Relaxed structures: Pm-3m CoAl(110) on I-42d CuAlTe2(103)

12 cells of CoAl(110) on 2 of CuAlTe2(103), with [001] along [3-1-1]; the film is strained by +0.6% and −3.8% in the plane and +0.6% along its normal. The learned potential PET-MAD placed the film on the substrate, for up to three pairs of terminations. DFT then relaxed up to 6 Å on each side of the interface, with the rest of the substrate held and the rest of the film rigid, and the same atoms of each slab alone.

The interface (96 Al, 72 Co, 24 Cu and 48 Te atoms), relaxed in r2SCAN+rVV10:
240
Lattice="3.0086 10.8273 0 -12.0345 0 0 0 0 44.8" pbc="T T F"
Te -10.656 0.343 6.938
Te -4.639 0.343 6.938
Te -7.594 6.945 7.83
Te -1.577 6.945 7.83
Al -6.598 9.341 8.187
Al -0.58 9.341 8.187
Te -7.53 2.772 8.807
Te -1.512 2.772 8.807
Al -6.438 5.061 9.139
Al -0.421 5.061 9.139
Cu -11.83 0.694 9.16
Cu -5.813 0.694 9.16
Te -4.473 9.521 9.71
Te 1.544 9.521 9.71
Cu -8.91 7.452 10.014
Cu -2.893 7.452 10.014
Te -10.406 5.407 10.646
Te -4.388 5.407 10.646
Al -8.995 3.161 10.933
Al -2.978 3.161 10.933
Te -10.595 1.139 11.384
Te -4.578 1.139 11.384
Al -5.989 9.921 11.809
Al 0.028 9.921 11.809
Te -7.517 7.807 12.175
Te -1.5 7.807 12.175
Cu -6.017 5.75 12.628
Cu 0 5.75 12.628
Te -7.468 3.67 13.043
Te -1.451 3.67 13.043
Cu -6.017 1.59 13.459
Cu 0 1.59 13.459
Te -4.513 10.382 13.904
Te 1.504 10.382 13.904
Al -9.026 8.258 14.29
Al -3.009 8.258 14.29
Te -4.567 6.178 14.705
Te 1.451 6.178 14.705
Al -9.026 4.098 15.121
Al -3.009 4.098 15.121
Te -10.53 1.974 15.507
Te -4.513 1.974 15.507
Cu -6.017 10.766 15.951
Cu 0 10.766 15.951
Te -7.468 8.686 16.367
Te -1.451 8.686 16.367
Cu -6.017 6.606 16.782
Cu 0 6.606 16.782
Te -7.522 4.571 17.227
Te -1.504 4.571 17.227
Al -6.017 2.446 17.613
Al 0 2.446 17.613
Te -7.575 0.367 18.029
Te -1.558 0.367 18.029
Al -9.026 9.114 18.444
Al -3.009 9.114 18.444
Te -4.513 6.99 18.83
Te 1.504 6.99 18.83
Cu -9.026 4.955 19.275
Cu -3.009 4.955 19.275
Te -10.477 2.875 19.691
Te -4.459 2.875 19.691
Cu -9.026 0.795 20.106
Cu -3.009 0.795 20.106
Te -7.522 9.587 20.551
Te -1.504 9.587 20.551
Al -6.017 7.463 20.937
Al 0 7.463 20.937
Te -1.562 5.391 21.305
Te -7.602 5.423 21.429
Al -0.168 3.167 21.657
Al -6.033 3.318 21.749
Te -7.494 1.16 22.028
Te -1.691 1.188 22.234
Cu -3.293 9.799 22.332
Cu 2.725 9.936 22.32
Te 1.352 7.941 23.192
Cu -3.004 5.879 23.339
Te -4.546 7.882 23.279
Te -10.505 3.803 23.613
Cu -9.076 5.991 23.586
Te -4.263 3.678 23.681
Al -9.341 1.48 23.888
Te -7.655 10.073 24.268
Te -1.588 6.2 25.441
Te -7.272 6.016 25.527
Te -7.394 1.761 25.552
Te -1.305 10.433 25.562
Te -0.732 1.677 25.707
Al -6.003 8.624 25.694
Cu -5.617 4.046 25.81
Cu 0.423 4.372 25.834
Al 1.267 6.964 25.826
Cu 2.227 9.584 25.85
Cu -3.865 9.916 25.791
Al -3.607 2.369 25.909
Al -10.277 1.024 27.727
Al -9.593 3.767 27.665
Al -1.328 4.576 27.741
Al -4.977 5.582 27.741
Co -6.544 7.363 27.701
Al -4.223 8.239 27.727
Al -8.077 9.182 27.714
Co -4.3 1.002 27.849
Co 0.223 2.797 27.839
Co -7.263 4.686 27.788
Al -8.837 6.446 27.796
Co -2.745 6.447 27.803
Al -0.557 7.42 27.824
Co 1.711 8.221 27.814
Co -2.046 9.268 27.815
Co -5.774 10.017 27.777
Al 0.3 10.056 27.755
Al -6.577 0.198 27.919
Co -0.508 0.219 27.859
Co -8.109 1.969 27.893
Al -5.822 2.812 27.899
Co -3.627 3.695 27.873
Co 0.964 5.585 27.859
Al -2.081 1.965 27.969
Al -8.447 0.578 29.812
Al -0.144 1.503 29.835
Co -9.93 2.404 29.82
Al -7.685 3.323 29.807
Al 0.598 4.195 29.795
Co -9.175 5.107 29.817
Al -3.162 5.109 29.789
Al -6.917 6.017 29.77
Co -0.897 5.999 29.817
Co -4.653 6.917 29.791
Al 1.352 6.913 29.82
Co -8.423 7.815 29.801
Al -2.398 7.817 29.778
Al -6.169 8.705 29.752
Co -0.142 8.728 29.83
Co -3.914 9.602 29.843
Al 2.112 9.618 29.792
Co -7.674 10.509 29.802
Al -1.655 10.514 29.832
Co -2.419 0.578 29.867
Co -6.18 1.496 29.883
Al -3.937 2.393 29.851
Co -1.671 3.313 29.868
Co -5.428 4.22 29.855
Al -6.552 0.132 31.836
Co -0.526 0.138 31.825
Al -10.306 1.046 31.815
Co -4.296 1.043 31.841
Co -8.051 1.946 31.824
Al -2.036 1.946 31.835
Al -5.798 2.861 31.839
Co 0.223 2.854 31.829
Al -9.554 3.752 31.816
Co -3.536 3.761 31.832
Co -7.299 4.662 31.824
Al -1.278 4.664 31.826
Al -5.043 5.564 31.819
Co 0.981 5.556 31.823
Al -8.797 6.461 31.811
Co -2.787 6.462 31.813
Co -6.542 7.364 31.799
Al -0.529 7.357 31.813
Al -4.292 8.259 31.817
Co 1.73 8.265 31.821
Al -8.047 9.162 31.809
Co -2.033 9.157 31.826
Co -5.8 10.06 31.811
Al 0.222 10.063 31.835
Al -8.427 0.594 33.835
Co -2.409 0.594 33.823
Co -6.17 1.497 33.823
Al -0.153 1.496 33.835
Co -9.931 2.399 33.823
Al -3.914 2.399 33.835
Al -7.675 3.301 33.835
Co -1.657 3.301 33.823
Co -5.418 4.203 33.823
Al 0.599 4.203 33.835
Co -9.179 5.106 33.823
Al -3.162 5.105 33.835
Al -6.923 6.008 33.835
Co -0.905 6.008 33.823
Co -4.666 6.91 33.823
Al 1.351 6.91 33.835
Co -8.427 7.813 33.823
Al -2.41 7.812 33.835
Al -6.17 8.714 33.835
Co -0.153 8.715 33.823
Co -3.914 9.617 33.823
Al 2.103 9.617 33.835
Co -7.674 10.519 33.823
Al -1.658 10.519 33.835
Al -6.547 0.143 35.834
Co -0.529 0.143 35.792
Al -10.307 1.046 35.834
Co -4.29 1.045 35.792
Co -8.051 1.948 35.792
Al -2.034 1.948 35.834
Co 0.223 2.85 35.792
Al -5.794 2.85 35.834
Al -9.555 3.753 35.834
Co -3.538 3.752 35.792
Co -7.299 4.654 35.792
Al -1.282 4.655 35.834
Al -5.042 5.557 35.834
Co 0.975 5.557 35.792
Al -8.803 6.459 35.834
Co -2.786 6.459 35.792
Co -6.547 7.361 35.792
Al -0.529 7.362 35.834
Al -4.29 8.264 35.834
Co 1.727 8.263 35.792
Al -8.051 9.166 35.834
Co -2.034 9.166 35.792
Co -5.794 10.068 35.792
Al 0.223 10.069 35.834
Co -2.411 0.595 37.733
Co -6.172 1.497 37.733
Co -9.932 2.399 37.733
Co -1.659 3.301 37.733
Co -5.419 4.204 37.733
Co -9.18 5.106 37.733
Co -0.907 6.008 37.733
Co -4.667 6.91 37.733
Co -8.428 7.813 37.733
Co -0.154 8.715 37.733
Co -3.915 9.617 37.733
Co -7.676 10.52 37.733
Al -8.428 0.597 37.916
Al -0.154 1.499 37.916
Al -3.915 2.402 37.916
Al -7.676 3.304 37.916
Al 0.598 4.206 37.916
Al -3.163 5.108 37.916
Al -6.923 6.011 37.916
Al 1.35 6.913 37.916
Al -2.411 7.815 37.916
Al -6.171 8.717 37.916
Al 2.102 9.62 37.916
Al -1.658 10.522 37.916

The strained slab of Pm-3m CoAl(110) alone (72 Al and 72 Co atoms), relaxed in r2SCAN+rVV10:
144
Lattice="3.0086 10.8273 0 -12.0345 0 0 0 0 24" pbc="T T F"
Al -6.544 0.134 6.844
Al -10.305 1.036 6.844
Al -2.031 1.939 6.844
Al -5.792 2.841 6.844
Al -9.553 3.743 6.844
Al -1.279 4.646 6.844
Al -5.04 5.548 6.844
Al -8.801 6.45 6.844
Al -0.527 7.352 6.844
Al -4.288 8.255 6.844
Al -8.049 9.157 6.844
Al 0.225 10.059 6.844
Co -0.527 0.134 7.068
Co -4.288 1.036 7.068
Co -8.049 1.939 7.068
Co 0.225 2.841 7.068
Co -3.536 3.743 7.068
Co -7.297 4.646 7.068
Co 0.977 5.548 7.068
Co -2.784 6.45 7.068
Co -6.544 7.352 7.068
Co 1.729 8.255 7.068
Co -2.031 9.157 7.068
Co -5.792 10.059 7.068
Al -8.425 0.585 8.974
Co -2.407 0.585 9.003
Co -6.168 1.488 9.003
Al -0.151 1.488 8.974
Co -9.929 2.39 9.003
Al -3.912 2.39 8.974
Al -7.673 3.292 8.974
Co -1.655 3.292 9.003
Co -5.416 4.194 9.003
Al 0.601 4.194 8.974
Co -9.177 5.097 9.003
Al -3.16 5.097 8.974
Al -6.92 5.999 8.974
Co -0.903 5.999 9.003
Co -4.664 6.901 9.003
Al 1.353 6.901 8.974
Co -8.425 7.803 9.003
Al -2.407 7.803 8.974
Al -6.168 8.706 8.974
Co -0.151 8.706 9.003
Co -3.912 9.608 9.003
Al 2.105 9.608 8.974
Co -7.673 10.51 9.003
Al -1.655 10.51 8.974
Al -6.544 0.134 10.981
Co -0.527 0.134 10.997
Al -10.305 1.036 10.981
Co -4.288 1.036 10.997
Co -8.049 1.939 10.997
Al -2.031 1.939 10.981
Al -5.792 2.841 10.981
Co 0.225 2.841 10.997
Al -9.553 3.743 10.981
Co -3.536 3.743 10.997
Co -7.297 4.645 10.997
Al -1.279 4.645 10.981
Al -5.04 5.548 10.981
Co 0.977 5.548 10.997
Al -8.801 6.45 10.981
Co -2.784 6.45 10.997
Co -6.544 7.352 10.997
Al -0.527 7.352 10.981
Al -4.288 8.255 10.981
Co 1.729 8.255 10.997
Al -8.049 9.157 10.981
Co -2.031 9.157 10.997
Co -5.792 10.059 10.997
Al 0.225 10.059 10.981
Al -8.425 0.585 13.002
Co -2.407 0.585 12.99
Co -6.168 1.488 12.99
Al -0.151 1.487 13.002
Co -9.929 2.39 12.99
Al -3.912 2.39 13.002
Al -7.673 3.292 13.002
Co -1.655 3.292 12.99
Co -5.416 4.194 12.99
Al 0.601 4.194 13.002
Co -9.177 5.097 12.99
Al -3.16 5.096 13.002
Al -6.921 5.999 13.002
Co -0.903 5.999 12.99
Co -4.664 6.901 12.99
Al 1.353 6.901 13.002
Co -8.425 7.804 12.99
Al -2.408 7.803 13.002
Al -6.168 8.706 13.002
Co -0.151 8.706 12.99
Co -3.912 9.608 12.99
Al 2.105 9.608 13.002
Co -7.672 10.51 12.99
Al -1.656 10.51 13.002
Al -6.545 0.135 15.001
Co -0.527 0.134 14.959
Al -10.305 1.037 15.001
Co -4.288 1.036 14.959
Co -8.049 1.939 14.959
Al -2.032 1.939 15.001
Al -5.792 2.841 15.001
Co 0.225 2.841 14.959
Al -9.553 3.744 15.001
Co -3.536 3.743 14.959
Co -7.297 4.645 14.959
Al -1.28 4.646 15.001
Al -5.04 5.548 15.001
Co 0.977 5.548 14.959
Co -2.784 6.45 14.959
Al -8.801 6.45 15.001
Co -6.545 7.352 14.959
Al -0.527 7.353 15.001
Al -4.288 8.255 15.001
Co 1.729 8.254 14.959
Al -8.049 9.157 15.001
Co -2.032 9.157 14.959
Co -5.792 10.059 14.959
Al 0.225 10.059 15.001
Co -2.409 0.586 16.9
Co -6.17 1.488 16.9
Co -9.93 2.39 16.9
Co -1.657 3.292 16.9
Co -5.417 4.195 16.9
Co -9.178 5.097 16.9
Co -0.905 5.999 16.9
Co -4.665 6.901 16.9
Co -8.426 7.804 16.9
Co -0.152 8.706 16.9
Co -3.913 9.608 16.9
Co -7.674 10.511 16.9
Al -8.426 0.588 17.083
Al -0.152 1.49 17.083
Al -3.913 2.393 17.083
Al -7.674 3.295 17.083
Al 0.6 4.197 17.083
Al -3.161 5.099 17.083
Al -6.921 6.002 17.083
Al 1.352 6.904 17.083
Al -2.409 7.806 17.083
Al -6.169 8.709 17.083
Al 2.104 9.611 17.083
Al -1.656 10.513 17.083

The interface (96 Al, 72 Co, 24 Cu and 48 Te atoms), relaxed in r2SCAN+rVV10:
240
Lattice="3.0086 10.8273 0 -12.0345 0 0 0 0 44.8" pbc="T T F"
Te -4.624 9.542 7.063
Te 1.393 9.542 7.063
Te -4.567 5.45 7.663
Te 1.451 5.45 7.663
Cu -9.505 7.662 8.329
Cu -3.488 7.662 8.329
Te -10.551 1.242 8.575
Te -4.534 1.242 8.575
Cu -9.158 10.036 9.107
Cu -3.14 10.036 9.107
Al -9.696 3.649 9.165
Al -3.679 3.649 9.165
Al -5.975 9.998 9.171
Al 0.042 9.998 9.171
Te -7.397 7.776 9.746
Te -1.379 7.776 9.746
Cu -5.662 5.506 9.951
Cu 0.355 5.506 9.951
Te -7.471 3.655 10.54
Te -1.454 3.655 10.54
Cu -5.9 1.475 10.767
Cu 0.118 1.475 10.767
Te -4.515 10.379 11.409
Te 1.502 10.379 11.409
Al -8.998 8.251 11.757
Al -2.981 8.251 11.757
Te -4.567 6.178 12.192
Te 1.451 6.178 12.192
Al -9.026 4.098 12.607
Al -3.009 4.098 12.607
Te -10.53 1.974 12.993
Te -4.513 1.974 12.993
Cu -6.017 10.766 13.438
Cu 0 10.766 13.438
Te -7.468 8.686 13.854
Te -1.451 8.686 13.854
Cu -6.017 6.606 14.269
Cu 0 6.606 14.269
Te -7.522 4.571 14.714
Te -1.504 4.571 14.714
Al -6.017 2.446 15.1
Al 0 2.446 15.1
Te -7.575 0.367 15.515
Te -1.558 0.367 15.515
Al -9.026 9.114 15.931
Al -3.009 9.114 15.931
Te -4.513 6.99 16.317
Te 1.504 6.99 16.317
Cu -9.026 4.955 16.762
Cu -3.009 4.955 16.762
Te -10.477 2.875 17.177
Te -4.459 2.875 17.177
Cu -9.026 0.795 17.593
Cu -3.009 0.795 17.593
Te -7.522 9.587 18.038
Te -1.504 9.587 18.038
Al -6.017 7.463 18.424
Al 0 7.463 18.424
Te -7.575 5.383 18.839
Te -1.558 5.383 18.839
Al -6.017 3.303 19.255
Al 0 3.303 19.255
Te -7.522 1.179 19.64
Te -1.504 1.179 19.64
Cu -9.026 9.971 20.085
Cu -3.009 9.971 20.085
Te -4.459 7.891 20.501
Te 1.558 7.891 20.501
Cu -9.126 5.731 20.872
Cu -2.765 5.974 21.072
Te -4.421 3.943 21.323
Te -10.634 3.725 21.434
Al -3.119 1.672 21.621
Al -9.106 1.575 21.705
Te -1.448 10.312 21.983
Te -7.679 10.383 22.245
Al -6.277 8.165 22.378
Al 0.309 8.479 22.867
Te -7.847 6.212 23.17
Te -1.289 6.401 23.246
Cu -0.334 4.051 23.34
Cu -5.957 4.487 23.387
Te -7.228 2.206 23.463
Cu -3.443 10.607 23.625
Te -1.767 1.95 23.815
Te -4.526 8.349 24.219
Te -4.046 4.687 25.329
Te 2.027 8.99 25.419
Te -1.74 10.144 25.502
Te 0.948 3.733 25.581
Al -2.561 7.165 25.556
Te -9.027 0.124 25.675
Al -3.702 1.96 25.678
Al -6.959 5.7 25.741
Cu -0.446 0.906 25.765
Al -8.236 2.973 25.767
Al -4.605 7.826 27.544
Co -4.456 0.647 27.621
Al -6.024 2.408 27.645
Co -3.733 3.333 27.607
Al -1.497 4.233 27.615
Al -9.068 6.014 27.638
Co -3.006 6.03 27.595
Al -0.684 6.889 27.614
Al -8.183 8.684 27.609
Co -2.255 8.676 27.567
Al -3.752 10.521 27.609
Al -10.629 0.606 27.707
Co -8.263 1.497 27.711
Al -2.149 1.506 27.724
Co 0.034 2.49 27.693
Co -7.527 4.215 27.655
Al -5.283 5.127 27.742
Co 0.74 5.062 27.735
Co 1.536 7.859 27.681
Al 0.02 9.605 27.666
Co 2.243 10.423 27.728
Co -6.802 6.854 27.759
Co -6 9.683 27.8
Al -9.746 3.301 27.863
Al -2.635 7.364 29.62
Al -1.88 10.064 29.647
Co -2.635 0.139 29.699
Al -8.644 0.151 29.721
Co -6.38 1.045 29.674
Al -0.376 1.043 29.692
Co -10.156 1.935 29.745
Al -4.123 1.958 29.652
Al -7.878 2.85 29.708
Co -1.873 2.867 29.695
Co -5.635 3.753 29.69
Al 0.378 3.762 29.715
Co -9.379 4.669 29.744
Al -3.374 4.67 29.658
Al -7.15 5.557 29.708
Co -1.124 5.566 29.685
Co -4.88 6.468 29.7
Al 1.137 6.466 29.662
Co -8.649 7.361 29.713
Al -6.391 8.262 29.688
Co -0.383 8.26 29.68
Co -4.129 9.165 29.673
Al 1.883 9.151 29.699
Co -7.907 10.063 29.723
Al -10.533 0.588 31.712
Co -4.509 0.595 31.679
Co -8.266 1.496 31.708
Al -2.257 1.498 31.694
Al -6.006 2.396 31.694
Co -0.001 2.401 31.706
Al -9.773 3.304 31.712
Co -3.754 3.304 31.678
Co -7.51 4.205 31.706
Al -1.501 4.212 31.699
Al -5.253 5.111 31.696
Co 0.758 5.113 31.702
Al -9.02 6.018 31.709
Co -3 6.013 31.678
Co -6.76 6.915 31.706
Al -0.753 6.914 31.687
Al -4.5 7.817 31.688
Co 1.5 7.811 31.7
Al -8.275 8.713 31.701
Co -2.253 8.715 31.676
Co -6.013 9.615 31.706
Al -0.003 9.614 31.693
Al -3.75 10.516 31.687
Co 2.253 10.519 31.705
Al -8.646 0.145 33.71
Co -2.628 0.145 33.698
Co -6.389 1.047 33.698
Al -0.372 1.047 33.71
Co -10.15 1.949 33.698
Al -4.133 1.949 33.71
Al -7.894 2.851 33.71
Co -1.876 2.852 33.698
Co -5.637 3.754 33.698
Al 0.38 3.754 33.71
Co -9.398 4.656 33.698
Al -3.381 4.656 33.71
Al -7.142 5.558 33.71
Co -1.124 5.559 33.698
Co -4.885 6.461 33.698
Al 1.132 6.461 33.71
Co -8.646 7.363 33.698
Al -2.629 7.363 33.71
Al -6.39 8.265 33.71
Co -0.372 8.265 33.698
Co -4.133 9.168 33.698
Al 1.884 9.167 33.71
Co -7.894 10.07 33.698
Al -1.877 10.07 33.71
Al -10.526 0.596 35.709
Co -4.509 0.596 35.667
Co -8.27 1.498 35.667
Al -2.253 1.499 35.709
Al -6.013 2.401 35.709
Co 0.004 2.4 35.667
Al -9.774 3.303 35.709
Co -3.757 3.303 35.667
Co -7.518 4.205 35.667
Al -1.501 4.205 35.709
Al -5.261 5.108 35.709
Co 0.756 5.107 35.667
Al -9.022 6.01 35.709
Co -3.005 6.009 35.667
Co -6.766 6.912 35.667
Al -0.748 6.912 35.709
Al -4.509 7.814 35.709
Co 1.508 7.814 35.667
Al -8.27 8.717 35.709
Co -2.253 8.716 35.667
Co -6.013 9.618 35.667
Al 0.004 9.619 35.709
Al -3.757 10.521 35.709
Co 2.26 10.521 35.667
Co -2.63 0.145 37.608
Co -6.391 1.047 37.608
Co -10.151 1.95 37.608
Co -1.878 2.852 37.608
Co -5.638 3.754 37.608
Co -9.399 4.656 37.608
Co -1.126 5.559 37.608
Co -4.886 6.461 37.608
Co -8.647 7.363 37.608
Co -0.373 8.265 37.608
Co -4.134 9.168 37.608
Co -7.895 10.07 37.608
Al -8.647 0.148 37.791
Al -0.373 1.05 37.791
Al -4.134 1.952 37.791
Al -7.895 2.854 37.791
Al 0.379 3.757 37.791
Al -3.382 4.659 37.791
Al -7.143 5.561 37.791
Al 1.131 6.463 37.791
Al -2.63 7.366 37.791
Al -6.39 8.268 37.791
Al 1.883 9.17 37.791
Al -1.877 10.073 37.791
